Relaxed structures: Al0.125Ga0.875As0.375Sb0.625/Ge0.9375Sn0.0625 on ZnS0.4Te0.6(110)

Each layer is strained to the substrate's lattice, and an alloy is one quasirandom cell.

Bulk Ge0.9375Sn0.0625, strained in its (110) plane (30 Ge and 2 Sn atoms), relaxed in r2SCAN+rVV10:
32
Lattice="8.2038 0 0 0 11.602 0 0 0 8.0223" pbc="T T T"
Ge 4.102 0.013 1.022
Ge 2.064 4.336 1.019
Ge 6.137 4.332 1.017
Ge 4.083 5.773 1.004
Ge 2.069 10.183 1.017
Ge 6.135 10.17 1.025
Ge 0.001 11.594 1.004
Ge 0.014 5.693 1.079
Ge 6.157 8.611 2.929
Ge 0.017 1.479 2.995
Ge 4.085 1.484 2.994
Ge 2.067 2.894 2.992
Ge 6.136 2.872 3.008
Ge 0.017 7.219 2.989
Ge 4.09 7.235 2.992
Ge 2.054 8.693 3.005
Ge 8.202 5.716 4.931
Ge 0.089 0.067 5.015
Ge 4.02 0.093 4.999
Ge 2.064 4.336 4.997
Ge 6.138 4.335 4.998
Ge 4.101 5.796 5.012
Ge 2.073 10.193 4.996
Sn 6.14 10.184 5
Ge 0.019 1.48 7.034
Ge 4.085 1.482 7.036
Ge 2.052 2.916 7.036
Ge 6.154 2.892 7.018
Sn 0.013 7.246 7.031
Ge 4.08 7.244 7.036
Ge 2.136 8.777 7.017
Ge 6.057 8.692 7.11

A superlattice of the two layers (4 Al, 12 As, 28 Ga, 60 Ge, 20 Sb and 4 Sn atoms), relaxed in r2SCAN:
128
Lattice="8.2038 0 0 0 11.602 0 0 0 33.1212" pbc="T T T"
Ga 4.197 0.01 0.965
Ga 8.106 0.04 1.029
Sb 6.15 4.322 1.076
Ga 4.089 5.918 1.105
Sb 2.053 10.126 1.062
Sb 2.051 4.295 1.184
As 6.143 10.126 1.165
Ga 0.009 5.877 1.255
Sb 4.132 1.302 3.231
As 8.146 1.295 3.17
Ga 1.939 2.702 3.245
Ga 6.24 2.8 3.189
As 4.132 7.243 3.179
Ga 2.05 8.539 3.163
Ga 6.153 8.681 3.227
As 8.173 7.247 3.286
Ga 4.107 5.853 5.203
Al 8.085 11.531 5.213
Sb 2.007 4.332 5.304
Sb 6.189 4.346 5.286
Sb 2.018 10.033 5.296
As 6.203 9.993 5.343
Ga 8.19 5.966 5.398
Al 4.233 11.397 5.359
Sb 4.138 1.337 7.482
Sb 8.166 1.335 7.466
Ga 2.048 2.873 7.473
Ga 6.153 2.94 7.47
Sb 4.115 7.207 7.472
As 8.168 7.235 7.521
Ga 1.939 8.618 7.476
Ga 6.241 8.729 7.498
Sb 2.016 4.317 9.645
Ga 8.194 5.935 9.63
Sb 2.029 10.048 9.644
As 6.191 10.032 9.626
Ga 4.214 11.45 9.621
Sb 6.184 4.333 9.655
Ga 4.107 5.84 9.726
Ga 8.106 11.542 9.704
As 8.159 1.316 11.738
Ga 1.932 2.748 11.736
As 4.133 7.244 11.729
As 8.18 7.236 11.735
Ga 6.167 8.658 11.704
Sb 4.13 1.329 11.761
Ga 6.258 2.817 11.762
Ga 2.048 8.53 11.756
Ga 4.109 5.834 13.734
Sb 2.014 4.316 13.829
As 6.203 9.995 13.801
Al 8.097 11.528 13.759
Sb 6.189 4.321 13.889
Ga 8.198 5.945 13.853
Sb 2.022 10.017 13.895
Al 4.23 11.408 13.893
Sb 4.127 1.383 16.013
Sb 8.181 1.39 15.991
Sb 4.112 7.248 15.97
As 8.189 7.248 15.978
Ga 6.254 8.78 15.979
Ga 2.053 2.957 16.07
Ga 6.153 3.003 16.152
Ga 1.945 8.7 16.156
Ge 2.038 4.399 18.021
Ge 0.008 5.833 18.03
Ge 6.176 10.152 18.018
Ge 6.167 4.417 18.11
Ge 2.028 10.146 18.117
Ge 4.095 5.759 18.154
Ge 4.101 11.514 18.19
Ge 0.002 11.561 18.217
Ge 4.08 1.547 20.039
Ge 2.053 2.98 20.029
Ge 0.023 7.29 20.013
Ge 6.154 8.645 19.962
Ge 0.023 1.552 20.1
Ge 6.151 2.937 20.079
Ge 4.082 7.289 20.082
Ge 2.052 8.741 20.124
Ge 8.202 5.748 21.946
Sn 6.133 10.241 22.038
Ge 0.09 0.12 22.103
Ge 4.018 0.168 22.06
Ge 2.071 4.379 22.064
Ge 6.134 4.374 22.076
Ge 4.104 5.841 22.094
Ge 2.079 10.256 22.087
Ge 0.017 1.529 24.121
Ge 4.089 1.534 24.107
Ge 6.156 2.944 24.096
Ge 2.051 2.965 24.109
Sn 0.012 7.296 24.059
Ge 4.084 7.298 24.115
Ge 2.138 8.828 24.089
Ge 6.059 8.753 24.17
Ge 0.004 0.041 26.109
Ge 4.101 0.06 26.107
Ge 2.062 4.396 26.11
Ge 6.142 4.392 26.102
Ge 4.086 5.828 26.107
Ge 2.068 10.229 26.106
Ge 6.139 10.216 26.134
Ge 0.013 5.76 26.16
Ge 0.019 1.533 28.094
Ge 4.086 1.543 28.065
Ge 6.14 2.926 28.079
Ge 2.067 2.956 28.087
Ge 0.019 7.268 28.098
Ge 4.088 7.284 28.102
Ge 2.054 8.741 28.085
Ge 6.157 8.657 28.059
Ge 6.137 4.401 30.049
Ge 2.076 10.261 30.043
Ge 0.09 0.117 30.11
Ge 4.02 0.155 30.063
Ge 2.069 4.398 30.101
Ge 8.198 5.77 30.062
Ge 4.113 5.857 30.136
Sn 6.137 10.249 30.137
Ge 6.155 2.879 31.981
Ge 2.133 8.745 31.965
Ge -0.001 1.486 32.15
Ge 4.102 1.485 32.122
Ge 2.048 2.889 32.073
Sn 0.012 7.265 32.206
Ge 4.086 7.279 32.185
Ge 6.068 8.73 32.25
